Relaxed structures: P63mc GaN(10-10) on I4/mmm SrO2(001)

3 cells of GaN(10-10) on 4 of SrO2(001), with [0001] along [110]; the film is strained by +4.6% and −3.6% in the plane and −0.6% along its normal. The learned potential PET-MAD placed the film on the substrate, for up to three pairs of terminations. DFT then relaxed up to 6 Å on each side of the interface, with the rest of the substrate held and the rest of the film rigid, and the same atoms of each slab alone.

The strained slab of P63mc GaN(10-10) alone (42 Ga and 42 N atoms), relaxed in r2SCAN+rVV10:
84
Lattice="3.5317 3.5317 0 -7.0633 7.0633 0 0 0 30.24" pbc="T T F"
N 0.153 0.233 6.526
N -2.202 2.587 6.526
N -4.556 4.941 6.526
Ga 1.426 1.506 6.732
Ga -0.928 3.861 6.732
Ga -3.283 6.215 6.732
N 0.761 3.195 7.338
Ga 2.124 4.559 7.279
N -1.593 5.55 7.338
Ga -0.23 6.913 7.279
N -3.948 7.904 7.338
Ga -2.584 9.267 7.279
N -1.027 1.408 9.224
Ga 0.332 2.767 9.243
N -3.381 3.763 9.224
Ga -2.022 5.121 9.243
N -5.736 6.117 9.224
Ga -4.377 7.476 9.243
N 1.924 2.004 10.071
Ga 3.294 3.375 10.079
N -0.431 4.359 10.071
Ga 0.94 5.729 10.079
N -2.785 6.713 10.071
Ga -1.415 8.084 10.079
Ga 1.519 1.601 11.933
Ga -0.836 3.955 11.933
Ga -3.19 6.309 11.933
N 0.151 0.234 11.952
N -2.203 2.588 11.952
N -4.558 4.943 11.952
N 0.741 3.177 12.81
Ga 2.107 4.544 12.828
N -1.614 5.532 12.81
Ga -0.247 6.899 12.828
N -3.968 7.886 12.81
Ga -2.601 9.253 12.828
N -1.026 1.411 14.691
Ga 0.341 2.778 14.672
N -3.38 3.766 14.691
Ga -2.013 5.132 14.672
N -5.735 6.12 14.691
Ga -4.367 7.487 14.672
N 1.918 2 15.549
N -0.437 4.355 15.549
N -2.791 6.709 15.549
Ga 3.285 3.367 15.567
Ga 0.93 5.722 15.567
Ga -1.424 8.076 15.567
N 0.151 0.234 17.43
Ga 1.519 1.601 17.411
N -2.203 2.588 17.43
Ga -0.836 3.955 17.411
N -4.558 4.943 17.43
Ga -3.19 6.309 17.411
N 0.741 3.177 18.288
Ga 2.107 4.544 18.306
N -1.614 5.532 18.288
Ga -0.247 6.899 18.306
N -3.968 7.886 18.288
Ga -2.601 9.253 18.306
N -1.016 1.416 20.168
Ga 0.355 2.788 20.16
N -3.37 3.77 20.168
Ga -2 5.143 20.16
N -5.724 6.125 20.168
Ga -4.354 7.497 20.16
N 1.918 1.997 21.024
Ga 3.279 3.358 20.993
N -0.437 4.351 21.024
Ga 0.925 5.712 20.993
N -2.791 6.705 21.024
Ga -1.43 8.067 20.993
N 0.176 0.25 22.904
N -2.179 2.604 22.904
N -4.533 4.958 22.904
Ga 1.537 1.614 22.96
Ga -0.818 3.968 22.96
Ga -3.172 6.322 22.96
Ga 2.016 4.443 23.496
Ga -0.338 6.797 23.496
Ga -2.693 9.152 23.496
N 0.742 3.173 23.729
N -1.613 5.527 23.729
N -3.967 7.882 23.729
